Relaxed structures: Pm-3n W(110) on R-3c Al2O3(01-12)

2 cells of W(110) on 3 of Al2O3(01-12), with [001] along [01-1-1]; the film is strained by +1.5% and +0.0% in the plane and −0.3% along its normal. The learned potential PET-MAD placed the film on the substrate, for up to three pairs of terminations. DFT then relaxed up to 6 Å on each side of the interface, with the rest of the substrate held and the rest of the film rigid, and the same atoms of each slab alone.

The interface (Al60O90W64), relaxed in r2SCAN+rVV10:
214
Lattice="0 5.1145 0 -14.2472 0 0 0 0 44.8" pbc="T T F"
O -11.106 1.017 7.136
O -6.357 1.017 7.136
O -1.608 1.017 7.136
O -10.264 3.575 7.137
O -5.515 3.575 7.137
O -0.766 3.575 7.137
Al -9.633 0.123 7.544
Al -4.884 0.123 7.544
Al -0.135 0.123 7.544
Al -11.737 2.68 7.544
Al -6.988 2.68 7.544
Al -2.239 2.68 7.544
O -13.317 1.597 8.05
O -8.568 1.597 8.05
O -3.819 1.597 8.05
O -12.803 4.154 8.05
O -8.053 4.154 8.05
O -3.304 4.154 8.05
Al -11.89 0.474 8.825
Al -7.141 0.474 8.825
Al -2.392 0.474 8.825
Al -14.229 3.032 8.826
Al -9.48 3.032 8.826
Al -4.731 3.032 8.826
O -11.137 2.291 9.275
O -6.388 2.291 9.275
O -1.639 2.291 9.275
O -10.233 4.849 9.275
O -5.484 4.849 9.275
O -0.735 4.849 9.275
O -12.609 0.562 10.551
O -7.86 0.562 10.551
O -3.111 0.562 10.551
O -13.511 3.118 10.552
O -8.762 3.118 10.552
O -4.013 3.118 10.552
Al -11.872 2.348 10.937
Al -7.122 2.348 10.937
Al -2.373 2.348 10.937
Al -9.499 4.905 10.938
Al -4.75 4.905 10.938
Al -0.001 4.905 10.938
O -10.418 1.233 11.645
O -5.669 1.233 11.645
O -0.92 1.233 11.645
O -10.953 3.791 11.645
O -6.203 3.791 11.645
O -1.454 3.791 11.645
Al -11.873 0.119 12.353
Al -7.124 0.119 12.353
Al -2.374 0.119 12.353
Al -9.498 2.676 12.353
Al -4.749 2.676 12.353
Al 0 2.676 12.353
O -12.6 1.909 12.708
O -7.851 1.909 12.708
O -3.102 1.909 12.708
O -13.52 4.466 12.708
O -8.771 4.466 12.708
O -4.022 4.466 12.708
O -11.145 0.206 14.054
O -6.396 0.206 14.054
O -1.647 0.206 14.054
O -10.225 2.763 14.054
O -5.476 2.763 14.054
O -0.727 2.763 14.054
Al -11.873 1.996 14.409
Al -7.124 1.996 14.409
Al -2.374 1.996 14.409
Al -9.498 4.553 14.409
Al -4.749 4.553 14.409
Al 0 4.553 14.409
O -13.327 0.881 15.117
O -8.578 0.881 15.117
O -3.829 0.881 15.117
O -12.793 3.438 15.117
O -8.044 3.438 15.117
O -3.295 3.438 15.117
Al -9.498 2.323 15.825
Al -4.749 2.323 15.825
Al 0 2.323 15.825
Al -11.873 4.881 15.825
Al -7.124 4.881 15.825
Al -2.374 4.881 15.825
O -11.145 1.556 16.18
O -6.396 1.556 16.18
O -1.647 1.556 16.18
O -10.225 4.114 16.18
O -5.476 4.114 16.18
O -0.727 4.114 16.18
O -13.52 2.411 17.526
O -8.771 2.411 17.526
O -4.022 2.411 17.526
O -12.6 4.968 17.526
O -7.851 4.968 17.526
O -3.102 4.968 17.526
Al -11.873 1.643 17.881
Al -7.124 1.643 17.881
Al -2.374 1.643 17.881
Al -9.498 4.201 17.881
Al -4.749 4.201 17.881
Al 0 4.201 17.881
O -10.424 0.523 18.584
O -5.661 0.523 18.587
O -0.92 0.538 18.604
O -10.961 3.081 18.587
O -6.198 3.08 18.585
O -1.454 3.095 18.604
Al -14.245 1.989 19.314
Al -9.494 1.954 19.284
Al -4.754 1.966 19.304
Al -11.868 4.524 19.304
Al -7.127 4.511 19.284
Al -2.377 4.546 19.314
O -7.841 1.183 19.633
O -8.781 3.74 19.633
O -12.613 1.204 19.674
O -3.102 1.22 19.674
O -13.519 3.778 19.674
O -4.009 3.761 19.674
O -10.25 2.008 20.973
O -5.467 2.044 21.006
O -0.704 2.127 21.03
O -11.156 4.601 21.006
O -6.372 4.565 20.974
O -1.67 4.685 21.03
Al -7.092 1.252 21.328
Al -9.53 3.809 21.328
Al -11.865 1.238 21.368
Al -2.369 1.361 21.366
Al -4.757 3.795 21.368
Al -0.006 3.918 21.366
O -8.574 0.126 21.965
O -8.048 2.684 21.965
O -13.28 0.19 22.14
O -3.881 0.176 22.148
O -12.741 2.733 22.148
O -3.342 2.747 22.141
Al -9.476 1.559 22.7
Al -7.146 4.117 22.7
Al -14.147 1.725 22.828
Al -2.474 4.282 22.827
Al -4.821 1.582 22.962
Al -11.801 4.139 22.961
O -6.456 0.744 23.075
O -1.624 1.015 23.128
O -10.166 3.301 23.075
O -0.75 3.572 23.129
O -10.993 0.679 23.26
O -5.629 3.236 23.261
W -7.723 0.631 24.86
W -1.867 2.535 24.861
W -8.901 3.188 24.86
W -0.512 5.093 24.86
W -10.28 0.546 25.314
W -6.345 3.103 25.315
W -3.09 0.109 25.514
W -13.535 2.666 25.513
W -12.792 0.245 26.43
W -5.676 0.392 26.43
W -3.834 2.802 26.43
W -10.949 2.949 26.429
W -1.184 1.568 27.343
W -8.318 1.716 27.328
W -1.194 4.125 27.343
W -8.308 4.273 27.328
W -3.861 0.306 28.181
W -10.946 0.374 28.154
W -12.764 2.863 28.18
W -5.679 2.931 28.154
W -13.638 0.321 29.085
W -6.529 0.378 29.076
W -10.097 2.935 29.076
W -2.988 2.878 29.085
W -9.203 0.349 29.969
W -2.08 0.349 29.969
W -7.421 2.907 29.968
W -0.298 2.907 29.968
W -11.876 1.628 30.856
W -4.752 1.628 30.856
W -11.873 4.186 30.856
W -4.75 4.186 30.856
W -7.422 0.351 31.744
W -0.299 0.351 31.744
W -9.201 2.906 31.743
W -2.078 2.906 31.743
W -10.095 0.35 32.631
W -2.971 0.35 32.631
W -13.655 2.907 32.632
W -6.532 2.907 32.632
W -12.773 0.346 33.525
W -5.65 0.346 33.525
W -10.976 2.905 33.523
W -3.853 2.905 33.523
W -8.315 1.625 34.401
W -1.191 1.625 34.401
W -8.312 4.182 34.404
W -1.188 4.182 34.404
W -10.938 0.348 35.27
W -3.814 0.348 35.27
W -12.81 2.902 35.269
W -5.687 2.902 35.269
W -13.696 0.345 36.252
W -6.572 0.345 36.252
W -10.05 2.901 36.252
W -2.927 2.901 36.252
W -9.136 0.341 37.025
W -2.012 0.341 37.025
W -7.487 2.904 37.023
W -0.363 2.904 37.023
W -11.876 1.62 37.711
W -4.752 1.62 37.711
W -11.867 4.179 37.711
W -4.743 4.179 37.711

The strained slab of Pm-3n W(110) alone (W64), relaxed in r2SCAN+rVV10:
64
Lattice="0 5.1145 0 -14.2472 0 0 0 0 25.92" pbc="T T F"
W -7.85 0.306 6.555
W -0.727 0.306 6.555
W -8.786 2.863 6.555
W -1.662 2.863 6.555
W -10.274 0.306 7.133
W -3.15 0.306 7.133
W -13.486 2.864 7.132
W -6.363 2.864 7.132
W -12.825 0.306 8.062
W -5.701 0.306 8.062
W -10.934 2.864 8.061
W -3.811 2.864 8.061
W -8.318 1.585 9.008
W -1.195 1.585 9.008
W -8.318 4.142 9.008
W -1.195 4.142 9.008
W -10.981 0.306 9.811
W -3.858 0.306 9.811
W -12.778 2.863 9.811
W -5.654 2.863 9.811
W -13.655 0.306 10.734
W -6.531 0.306 10.734
W -10.105 2.863 10.734
W -2.982 2.863 10.734
W -9.209 0.306 11.62
W -2.085 0.306 11.62
W -7.427 2.864 11.619
W -0.303 2.864 11.619
W -11.881 1.585 12.507
W -4.758 1.585 12.507
W -11.879 4.143 12.507
W -4.755 4.143 12.507
W -7.428 0.307 13.395
W -0.304 0.307 13.395
W -9.207 2.863 13.394
W -2.083 2.863 13.394
W -10.1 0.307 14.282
W -2.976 0.307 14.282
W -13.661 2.863 14.282
W -6.537 2.863 14.282
W -12.779 0.303 15.176
W -5.655 0.303 15.176
W -10.982 2.861 15.174
W -3.858 2.861 15.174
W -8.32 1.581 16.052
W -1.197 1.581 16.052
W -8.317 4.139 16.055
W -1.193 4.139 16.055
W -10.943 0.304 16.921
W -3.82 0.304 16.921
W -12.816 2.858 16.92
W -5.692 2.858 16.92
W -13.701 0.302 17.902
W -6.577 0.302 17.902
W -10.056 2.857 17.902
W -2.932 2.857 17.902
W -9.141 0.298 18.675
W -2.018 0.298 18.675
W -7.492 2.86 18.674
W -0.369 2.86 18.674
W -11.881 1.576 19.361
W -4.757 1.576 19.361
W -11.872 4.136 19.362
W -4.749 4.136 19.362

The interface (Al60O90W64), relaxed in r2SCAN+rVV10:
214
Lattice="0 5.1145 0 -14.2472 0 0 0 0 44.8" pbc="T T F"
O -11.106 1.017 6.786
O -6.357 1.017 6.786
O -1.608 1.017 6.786
O -10.264 3.575 6.788
O -5.515 3.575 6.788
O -0.766 3.575 6.788
Al -9.633 0.123 7.195
Al -4.884 0.123 7.195
Al -0.135 0.123 7.195
Al -11.737 2.68 7.195
Al -6.988 2.68 7.195
Al -2.239 2.68 7.195
O -13.317 1.597 7.701
O -8.568 1.597 7.701
O -3.819 1.597 7.701
O -12.803 4.154 7.701
O -8.053 4.154 7.701
O -3.304 4.154 7.701
Al -11.89 0.474 8.476
Al -7.141 0.474 8.476
Al -2.392 0.474 8.476
Al -14.229 3.032 8.477
Al -9.48 3.032 8.477
Al -4.731 3.032 8.477
O -11.137 2.291 8.926
O -6.388 2.291 8.926
O -1.639 2.291 8.926
O -10.233 4.849 8.926
O -5.484 4.849 8.926
O -0.735 4.849 8.926
O -12.609 0.562 10.202
O -7.86 0.562 10.202
O -3.111 0.562 10.202
O -13.511 3.118 10.203
O -8.762 3.118 10.203
O -4.013 3.118 10.203
Al -11.872 2.348 10.588
Al -7.122 2.348 10.588
Al -2.373 2.348 10.588
Al -9.499 4.905 10.589
Al -4.75 4.905 10.589
Al -0.001 4.905 10.589
O -10.418 1.233 11.296
O -5.669 1.233 11.296
O -0.92 1.233 11.296
O -10.953 3.791 11.296
O -6.203 3.791 11.296
O -1.454 3.791 11.296
Al -11.873 0.119 12.004
Al -7.124 0.119 12.004
Al -2.374 0.119 12.004
Al -9.498 2.676 12.004
Al -4.749 2.676 12.004
Al 0 2.676 12.004
O -12.6 1.909 12.359
O -7.851 1.909 12.359
O -3.102 1.909 12.359
O -13.52 4.466 12.359
O -8.771 4.466 12.359
O -4.022 4.466 12.359
O -11.145 0.206 13.705
O -6.396 0.206 13.705
O -1.647 0.206 13.705
O -10.225 2.763 13.705
O -5.476 2.763 13.705
O -0.727 2.763 13.705
Al -11.873 1.996 14.06
Al -7.124 1.996 14.06
Al -2.374 1.996 14.06
Al -9.498 4.553 14.06
Al -4.749 4.553 14.06
Al 0 4.553 14.06
O -13.327 0.881 14.768
O -8.578 0.881 14.768
O -3.829 0.881 14.768
O -12.793 3.438 14.768
O -8.044 3.438 14.768
O -3.295 3.438 14.768
Al -9.498 2.323 15.476
Al -4.749 2.323 15.476
Al 0 2.323 15.476
Al -11.873 4.881 15.476
Al -7.124 4.881 15.476
Al -2.374 4.881 15.476
O -11.145 1.556 15.831
O -6.396 1.556 15.831
O -1.647 1.556 15.831
O -10.225 4.114 15.831
O -5.476 4.114 15.831
O -0.727 4.114 15.831
O -13.52 2.411 17.177
O -8.771 2.411 17.177
O -4.022 2.411 17.177
O -12.6 4.968 17.177
O -7.851 4.968 17.177
O -3.102 4.968 17.177
Al -11.873 1.643 17.532
Al -7.124 1.643 17.532
Al -2.374 1.643 17.532
Al -9.498 4.201 17.532
Al -4.749 4.201 17.532
Al 0 4.201 17.532
O -10.423 0.523 18.226
O -5.661 0.528 18.238
O -0.922 0.533 18.237
O -10.959 3.082 18.232
O -6.199 3.083 18.235
O -1.454 3.092 18.239
Al -9.487 1.948 18.925
Al -14.245 1.978 18.943
Al -11.88 4.524 18.947
Al -4.759 1.978 18.955
Al -7.115 4.522 18.957
Al -2.379 4.533 18.951
O -12.618 1.206 19.333
O -7.838 1.193 19.322
O -3.107 1.22 19.305
O -13.525 3.769 19.333
O -8.774 3.75 19.292
O -4.006 3.755 19.34
O -10.231 1.992 20.591
O -0.726 2.072 20.623
O -11.188 4.6 20.627
O -6.39 4.561 20.631
O -1.647 4.657 20.649
O -5.443 2.05 20.663
Al -11.874 1.243 21.038
Al -7.062 1.242 21.048
Al -2.395 1.361 20.976
Al -9.523 3.834 20.954
Al -0.024 3.856 21.038
Al -4.782 3.811 21.059
O -8.571 0.099 21.73
O -3.845 0.172 21.732
O -12.827 2.696 21.841
O -8.046 2.684 21.754
O -13.348 0.163 21.867
O -3.302 2.75 21.855
Al -9.472 1.56 22.29
Al -0.056 1.68 22.419
Al -2.357 4.374 22.414
Al -4.824 1.545 22.536
Al -7.131 4.187 22.534
O -10.271 3.327 22.564
Al -11.892 4.178 22.594
O -6.392 0.736 22.725
O -1.675 0.946 22.734
O -11.05 0.742 22.787
O -0.862 3.354 22.765
O -5.586 3.282 22.89
W -2.486 2.478 24.154
W -9.831 3.166 24.483
W -10.327 0.675 24.878
W -5.418 2.881 25.034
W -3.282 0.152 25.082
W -12.649 3.141 25.291
W -7.969 1.653 26.033
W -7.955 4.221 26.005
W -0.832 1.616 26.066
W -0.855 4.171 26.057
W -5.29 0.293 26.632
W -12.401 0.422 26.623
W -3.547 2.811 26.695
W -10.714 2.967 26.855
W -2.627 0.274 27.69
W -9.753 0.388 27.7
W -6.167 2.885 27.685
W -13.326 2.93 27.761
W -14.141 0.346 28.578
W -7.026 0.35 28.552
W -8.859 2.923 28.601
W -1.784 2.87 28.58
W -4.408 1.601 29.448
W -4.412 4.161 29.438
W -11.524 1.639 29.466
W -11.516 4.212 29.469
W -8.843 0.349 30.341
W -1.719 0.349 30.341
W -14.187 2.908 30.342
W -7.064 2.908 30.342
W -13.296 0.35 31.229
W -6.173 0.35 31.229
W -9.736 2.908 31.229
W -2.612 2.908 31.229
W -10.625 0.35 32.117
W -3.501 0.35 32.117
W -12.406 2.907 32.118
W -5.283 2.907 32.118
W -7.963 1.629 33.017
W -0.839 1.629 33.017
W -7.966 4.182 33.017
W -0.842 4.182 33.017
W -12.433 0.347 33.861
W -5.309 0.347 33.861
W -10.591 2.908 33.884
W -3.467 2.908 33.884
W -9.747 0.35 34.724
W -2.623 0.35 34.724
W -13.323 2.905 34.75
W -6.2 2.905 34.75
W -14.228 0.345 35.696
W -7.104 0.345 35.696
W -8.847 2.904 35.815
W -1.724 2.904 35.815
W -11.54 1.625 36.388
W -4.417 1.625 36.388
W -11.548 4.177 36.389
W -4.424 4.177 36.389
W -9.064 0.328 37.211
W -1.941 0.328 37.211
W -13.915 2.888 37.391
W -6.791 2.888 37.391
W -13.447 0.334 38.064
W -6.324 0.334 38.064

The strained slab of Pm-3n W(110) alone (W64), relaxed in r2SCAN+rVV10:
64
Lattice="0 5.1145 0 -14.2472 0 0 0 0 26.88" pbc="T T F"
W -9.876 2.943 6.561
W -2.755 2.94 6.561
W -10.364 0.386 7.296
W -3.242 0.385 7.295
W -12.62 2.928 7.449
W -5.496 2.924 7.448
W -7.982 1.667 8.246
W -0.859 1.67 8.246
W -7.984 4.211 8.252
W -0.86 4.214 8.252
W -12.453 0.386 8.844
W -5.329 0.385 8.845
W -10.679 2.942 8.958
W -3.556 2.941 8.959
W -9.769 0.387 9.906
W -2.645 0.386 9.906
W -13.323 2.944 9.937
W -6.199 2.943 9.937
W -14.172 0.388 10.776
W -7.048 0.387 10.776
W -8.898 2.945 10.805
W -1.774 2.945 10.805
W -11.546 1.659 11.672
W -4.423 1.659 11.671
W -11.548 4.23 11.672
W -4.424 4.23 11.672
W -8.863 0.387 12.552
W -1.739 0.387 12.552
W -14.207 2.946 12.553
W -7.084 2.946 12.553
W -13.317 0.388 13.441
W -6.193 0.388 13.441
W -9.756 2.946 13.44
W -2.633 2.946 13.44
W -10.645 0.388 14.329
W -3.521 0.388 14.329
W -12.427 2.945 14.33
W -5.303 2.945 14.33
W -7.983 1.667 15.229
W -0.86 1.667 15.229
W -7.986 4.22 15.229
W -0.862 4.22 15.229
W -12.453 0.385 16.073
W -5.329 0.385 16.073
W -10.611 2.946 16.096
W -3.488 2.946 16.096
W -9.767 0.388 16.935
W -2.643 0.388 16.935
W -13.343 2.943 16.962
W -6.22 2.943 16.962
W -7.124 0.383 17.907
W -0.001 0.383 17.907
W -8.867 2.942 18.026
W -1.744 2.942 18.026
W -11.561 1.663 18.6
W -4.437 1.663 18.6
W -11.568 4.215 18.601
W -4.444 4.215 18.601
W -9.085 0.366 19.423
W -1.961 0.366 19.423
W -13.935 2.926 19.602
W -6.812 2.926 19.602
W -13.467 0.372 20.275
W -6.344 0.372 20.275
